Relaxed structures: P21/c Ba2TiO4(10-1) on F-43m GaSb(110)

1 cell of Ba2TiO4(10-1) on 3 of GaSb(110), with [010] along [1-1-2]; the film is strained by +0.8% and −2.2% in the plane and +0.8% along its normal. The learned potential PET-MAD placed the film on the substrate, for up to three pairs of terminations. DFT then relaxed up to 6 Å on each side of the interface, with the rest of the substrate held and the rest of the film rigid, and the same atoms of each slab alone.

The strained slab of P21/c Ba2TiO4(10-1) alone (24 Ba, 48 O and 12 Ti atoms), relaxed in r2SCAN+rVV10:
84
Lattice="4.3202 6.1097 0 -8.6404 6.1097 0 0 0 32" pbc="T T F"
O -4.732 4.701 7.039
O -0.905 6.688 7.136
Ba -2.236 4.452 7.547
O -4.117 7.585 7.821
Ba -1.943 8.865 8.078
O 1.633 5.298 8.16
O -2.778 2.091 8.263
Ti -4.845 5.983 8.288
Ti 0.495 6.697 8.262
Ba -6.124 9.053 8.476
Ba -0.513 0.553 8.72
O -6.544 6.322 8.837
O -3.88 5.206 9.652
O 0.504 2.696 9.947
O -0.286 6.696 9.914
O -4.731 10.544 10.028
O -2.181 9.182 10.843
O -1.542 1.119 11.141
Ba -3.74 2.842 11.148
Ba 1.358 5.147 11.324
Ti -3.909 9.546 11.315
Ti -0.374 2.434 11.502
Ba -6.287 6.017 11.481
Ba -2.422 6.441 11.532
O -4.799 8.018 11.535
O -1.25 3.971 11.928
O 0.823 2.051 12.812
O -4.284 4.807 12.941
O -3.854 10.43 12.914
O -0.324 7.093 13.05
O 1.722 5.212 13.994
O -3.355 7.259 14.235
Ba -5.717 8.799 14.307
Ti 0.824 6.734 14.413
Ba -1.844 9.226 14.378
Ba -0.993 4.043 14.539
Ti -4.238 5.732 14.516
Ba -0.101 0.237 14.609
O -2.324 1.945 14.695
O -5.995 6.027 14.919
O -3.501 4.795 15.881
O 0.847 2.564 16.013
O -0.04 6.357 15.98
O -4.348 10.238 16.114
O -1.843 9.017 17.066
O -1.19 0.861 17.298
Ba -3.42 2.574 17.379
Ba 1.8 4.874 17.448
Ti -3.601 9.297 17.473
Ti -0.022 2.187 17.578
Ba -5.995 5.804 17.611
Ba -2.12 6.231 17.683
O -4.476 7.764 17.753
O -0.926 3.707 17.991
O 1.122 1.839 18.946
O -3.555 10.218 19.049
O -3.984 4.595 19.076
O -0.025 6.882 19.185
O 2.052 4.96 20.056
O -3.039 7.021 20.442
Ti 1.178 6.492 20.488
Ba -5.422 8.595 20.474
Ba -1.543 9.017 20.53
Ba -0.575 3.787 20.67
Ti -3.926 5.493 20.672
O -1.965 1.687 20.86
Ba -8.421 6.067 20.864
O -5.651 5.853 21.158
O -3.115 4.493 21.961
O 0.29 6.222 22.037
O 1.071 2.228 22.063
O -3.954 9.807 22.363
O -1.289 8.693 23.17
Ba -3.007 2.252 23.268
Ba -1.708 5.965 23.546
O -0.73 0.714 23.735
Ti 0.311 2.222 23.722
Ti -2.982 9.036 23.727
O -0.834 3.615 23.836
Ba -5.868 6.159 23.95
O -3.701 7.434 24.212
Ba 3.063 4.479 24.498
O -6.919 8.348 24.833
O -3.082 10.325 24.97
